Relaxed structures: AlSb/Zn0.9375Mg0.0625Te on AlSb(110)

Each layer is strained to the substrate's lattice, and an alloy is one quasirandom cell.

Bulk Zn0.9375Mg0.0625Te, strained in its (110) plane (Zn0.9375Mg0.0625Te), relaxed in r2SCAN+rVV10:
{"group": "Pm", "cell": {"a": 8.586, "b": 8.719, "c": 12.33, "beta": 90.0}, "sites": [["Mg", "1b", 0.8736, 0.5, 0.7482], ["Te", "1a", 0.1252, 0, 0.8756], ["Te", "1a", 0.127, 0, 0.3735], ["Te", "1a", 0.6239, 0, 0.3736], ["Te", "1a", 0.6257, 0, 0.8758], ["Te", "1b", 0.1258, 0.5, 0.3757], ["Te", "1b", 0.1313, 0.5, 0.8812], ["Te", "1b", 0.617, 0.5, 0.8818], ["Te", "1b", 0.6252, 0.5, 0.3755], ["Te", "2c", 0.3744, 0.2491, 0.1272], ["Te", "2c", 0.3752, 0.2502, 0.6259], ["Te", "2c", 0.8746, 0.2499, 0.1261], ["Te", "2c", 0.8751, 0.2413, 0.6195], ["Zn", "1a", 0.3758, 0, 0.2486], ["Zn", "1a", 0.3758, 0, 0.7495], ["Zn", "1a", 0.8757, 0, 0.2493], ["Zn", "1a", 0.8757, 0, 0.7491], ["Zn", "1b", 0.3747, 0.5, 0.7505], ["Zn", "1b", 0.3756, 0.5, 0.2496], ["Zn", "1b", 0.8758, 0.5, 0.2497], ["Zn", "2c", 0.1254, 0.248, 0.0013], ["Zn", "2c", 0.1276, 0.2479, 0.4975], ["Zn", "2c", 0.6228, 0.2482, 0.4974], ["Zn", "2c", 0.6231, 0.2479, 0.0016]]}

A superlattice of the two layers (32 Al, 2 Mg, 32 Sb, 32 Te and 30 Zn atoms), relaxed in r2SCAN:
128
Lattice="8.7186 0 0 0 12.33 0 0 0 34.6083" pbc="T T T"
Sb 2.18 4.618 1.1
Sb 6.539 4.646 1.076
Sb 2.18 10.828 1.077
Sb 6.539 10.87 1.137
Al 0.004 0.029 1.157
Al 4.355 0.029 1.157
Al 0.013 6.148 1.154
Al 4.346 6.148 1.154
Sb 0.005 1.623 3.289
Sb 4.354 1.623 3.289
Al 2.18 3.159 3.314
Al 6.539 3.16 3.284
Sb 4.362 7.782 3.265
Sb 8.716 7.782 3.265
Al 2.18 9.325 3.274
Al 6.539 9.338 3.296
Al 4.361 0.062 5.457
Al 8.717 0.062 5.457
Sb 2.18 4.706 5.481
Sb 6.539 4.696 5.466
Al 4.362 6.241 5.452
Al 8.716 6.241 5.452
Sb 2.18 10.852 5.464
Sb 6.539 10.85 5.488
Sb 0.001 1.609 7.634
Sb 4.359 1.609 7.634
Al 2.18 3.152 7.648
Al 6.539 3.15 7.643
Sb -0.001 7.775 7.636
Sb 4.36 7.775 7.636
Al 2.18 9.314 7.645
Al 6.539 9.313 7.66
Al 0.001 0.069 9.813
Al 4.359 0.069 9.813
Sb 2.18 4.691 9.827
Sb 6.539 4.691 9.823
Al 0 6.231 9.812
Al 4.359 6.231 9.812
Sb 2.18 10.857 9.824
Sb 6.539 10.86 9.83
Sb 0 1.611 11.989
Sb 4.359 1.611 11.989
Al 2.18 3.15 12.004
Al 6.539 3.151 12.004
Sb 0 7.775 11.988
Sb 4.359 7.775 11.988
Al 2.18 9.316 12.004
Al 6.539 9.316 12.003
Al 0 0.08 14.171
Al 4.359 0.08 14.171
Sb 2.18 4.701 14.178
Sb 6.539 4.699 14.184
Al 0 6.244 14.172
Al 4.359 6.244 14.172
Sb 2.18 10.865 14.184
Sb 6.539 10.867 14.176
Al 2.18 3.095 16.303
Al 6.539 3.095 16.314
Al 2.18 9.259 16.311
Al 6.539 9.257 16.295
Sb 0 1.576 16.368
Sb 4.359 1.576 16.368
Sb 0 7.741 16.368
Sb 4.36 7.741 16.368
Zn 0.002 -0.001 18.436
Zn 4.357 -0.001 18.436
Zn 0.001 6.176 18.441
Zn 4.358 6.176 18.441
Te 2.18 4.611 18.512
Te 6.539 4.604 18.529
Te 2.18 10.758 18.534
Te 6.539 10.759 18.501
Te 0.004 1.485 20.637
Te 4.355 1.485 20.637
Zn 2.18 2.99 20.62
Zn 6.539 9.161 20.621
Zn 6.539 2.996 20.656
Te 0 7.639 20.663
Te 4.359 7.639 20.663
Zn 2.18 9.156 20.668
Te 6.539 10.801 22.694
Te 2.18 4.528 22.766
Te 6.539 4.561 22.791
Zn 0.019 6.063 22.783
Zn 4.341 6.063 22.783
Te 2.18 10.732 22.798
Zn 0.019 12.284 22.781
Zn 4.34 12.284 22.781
Te 0 1.487 24.943
Te 4.359 1.487 24.943
Zn 2.18 3.007 24.936
Zn 6.539 3.013 24.942
Te 0.07 7.576 24.947
Te 4.289 7.576 24.946
Zn 2.18 9.168 24.942
Mg 6.539 9.168 24.911
Te 2.18 4.54 27.094
Te 6.539 4.565 27.088
Zn 0.017 6.069 27.114
Zn 4.342 6.069 27.114
Te 2.18 10.73 27.083
Te 6.539 10.794 27.129
Zn 0.017 12.278 27.096
Zn 4.342 12.278 27.096
Te 0.007 1.495 29.239
Te 4.352 1.495 29.239
Zn 2.18 2.997 29.226
Zn 6.539 3.007 29.226
Te 4.36 7.646 29.243
Te 8.718 7.646 29.243
Zn 2.18 9.173 29.228
Zn 6.539 9.182 29.218
Te 6.539 10.786 31.309
Te 2.18 4.52 31.369
Te 6.539 4.547 31.375
Zn 0.017 6.042 31.355
Zn 4.342 6.042 31.355
Te 2.18 10.718 31.376
Zn 0.02 12.263 31.37
Zn 4.34 12.263 31.37
Te -0.001 1.51 33.523
Te 4.36 1.51 33.523
Te 0.082 7.599 33.514
Te 4.278 7.599 33.514
Zn 2.18 3.076 33.611
Zn 6.539 3.084 33.602
Mg 6.539 9.204 33.56
Zn 2.18 9.261 33.607
